Relaxed structures: Fm-3m Co2FeAl(111) on Fm-3m CaF2(111)

1 cell of Co2FeAl(111) on 1 of CaF2(111), with [1-10] along [10-1]; the film is strained by −3.8% and −3.8% in the plane and +4.2% along its normal. The learned potential PET-MAD placed the film on the substrate, for up to three pairs of terminations. DFT then relaxed up to 6 Å on each side of the interface, with the rest of the substrate held and the rest of the film rigid, and the same atoms of each slab alone.

The strained slab of Fm-3m Co2FeAl(111) alone (4 Al, 8 Co and 4 Fe atoms), relaxed in r2SCAN+rVV10:
16
Lattice="3.8374 0 0 -1.9187 3.3233 0 0 0 25.92" pbc="T T F"
Al 1.937 1.115 6.792
Co 0.02 0.006 7.678
Fe 0.018 2.222 8.282
Co 1.937 1.114 9.248
Al 0.02 0.006 10.069
Co 0.02 2.221 10.894
Fe 1.938 1.114 11.71
Co 0.02 0.006 12.536
Al 0.02 2.221 13.384
Co 1.938 1.114 14.233
Fe 0.02 0.006 15.083
Co 0.02 2.221 15.932
Al 1.938 1.114 16.781
Co 0.02 0.006 17.63
Fe 0.02 2.221 18.479
Co 1.938 1.114 19.328

The interface (4 Al, 6 Ca, 8 Co, 12 F and 4 Fe atoms), relaxed in r2SCAN+rVV10:
34
Lattice="3.8374 0 0 -1.9187 3.3233 0 0 0 46.08" pbc="T T F"
F 0.004 0.002 7.11
Ca 1.921 1.106 7.919
F 0.004 2.216 8.71
F 1.919 1.107 10.252
Ca -0.004 2.215 11.036
F 1.919 3.322 11.824
F 0 2.216 13.395
Ca 0 0 14.179
F 1.919 1.108 14.962
F 0 0 16.529
Ca 1.919 1.108 17.312
F 0 2.216 18.095
F 1.917 1.109 19.667
Ca -0.002 2.217 20.45
F 3.835 0.002 21.236
F -0.003 2.218 22.796
Ca 3.834 0.003 23.587
F 1.915 1.111 24.274
Fe 1.915 1.112 26.309
Co 3.832 0.005 27.064
Al -0.005 2.221 27.883
Co 1.914 1.113 28.732
Fe 3.832 0.005 29.594
Co -0.006 2.221 30.397
Al 1.913 1.113 31.251
Co 3.833 0.005 32.071
Fe -0.005 2.221 32.92
Co 1.914 1.113 33.769
Al 3.833 0.005 34.618
Co -0.005 2.221 35.467
Fe 1.914 1.113 36.316
Co 3.833 0.005 37.165
Al -0.005 2.221 38.014
Co 1.914 1.113 38.863

The strained slab of Fm-3m Co2FeAl(111) alone (4 Al, 8 Co and 4 Fe atoms), relaxed in r2SCAN+rVV10:
16
Lattice="3.8374 0 0 -1.9187 3.3233 0 0 0 25.92" pbc="T T F"
Fe 1.91 1.117 6.791
Co 3.827 0.011 7.545
Al -0.011 2.226 8.356
Co 1.908 1.118 9.202
Fe 3.826 0.011 10.062
Co -0.011 2.226 10.863
Al 1.908 1.118 11.722
Co 3.827 0.01 12.536
Fe -0.01 2.226 13.384
Co 1.909 1.118 14.233
Al 3.827 0.01 15.083
Co -0.01 2.226 15.932
Fe 1.909 1.118 16.781
Co 3.827 0.01 17.63
Al -0.01 2.226 18.479
Co 1.909 1.118 19.328

The interface (4 Al, 6 Ca, 8 Co, 12 F and 4 Fe atoms), relaxed in r2SCAN+rVV10:
34
Lattice="3.8374 0 0 -1.9187 3.3233 0 0 0 46.08" pbc="T T F"
F 0.004 0.002 7.098
Ca 1.921 1.106 7.907
F 0.004 2.216 8.697
F 1.919 1.107 10.24
Ca -0.004 2.215 11.024
F 1.919 3.322 11.812
F 0 2.216 13.383
Ca 0 0 14.166
F 1.919 1.108 14.95
F 0 0 16.516
Ca 1.919 1.108 17.3
F 0 2.216 18.083
F 1.918 1.108 19.648
Ca -0.001 2.215 20.433
F 3.836 0 21.218
F -0.003 2.215 22.772
Ca 3.834 0 23.566
F 1.915 1.108 24.249
Co 1.915 1.106 26.245
Fe 3.832 0 27.15
Co -0.007 2.216 27.863
Al 1.913 1.107 28.772
Co 3.831 0 29.632
Fe -0.006 2.216 30.439
Co 1.912 1.108 31.269
Al 3.831 0 32.107
Co -0.006 2.215 32.956
Fe 1.913 1.107 33.805
Co 3.831 0 34.654
Al -0.006 2.215 35.503
Co 1.913 1.107 36.352
Fe 3.831 0 37.201
Co -0.006 2.215 38.05
Al 1.913 1.107 38.899

The strained slab of Fm-3m Co2FeAl(111) alone (4 Al, 8 Co and 4 Fe atoms), relaxed in r2SCAN+rVV10:
16
Lattice="3.8374 0 0 -1.9187 3.3233 0 0 0 25.92" pbc="T T F"
Co 1.909 1.107 6.738
Fe 1.909 3.323 7.62
Co -0.01 2.216 8.298
Al 1.909 1.107 9.204
Co 3.828 0 10.046
Fe -0.01 2.216 10.881
Co 1.908 1.108 11.693
Al 3.827 0 12.536
Co -0.01 2.216 13.384
Fe 1.909 1.108 14.233
Co 3.827 0 15.083
Al -0.01 2.216 15.932
Co 1.909 1.108 16.781
Fe 3.827 0 17.63
Co -0.01 2.216 18.479
Al 1.909 1.108 19.328
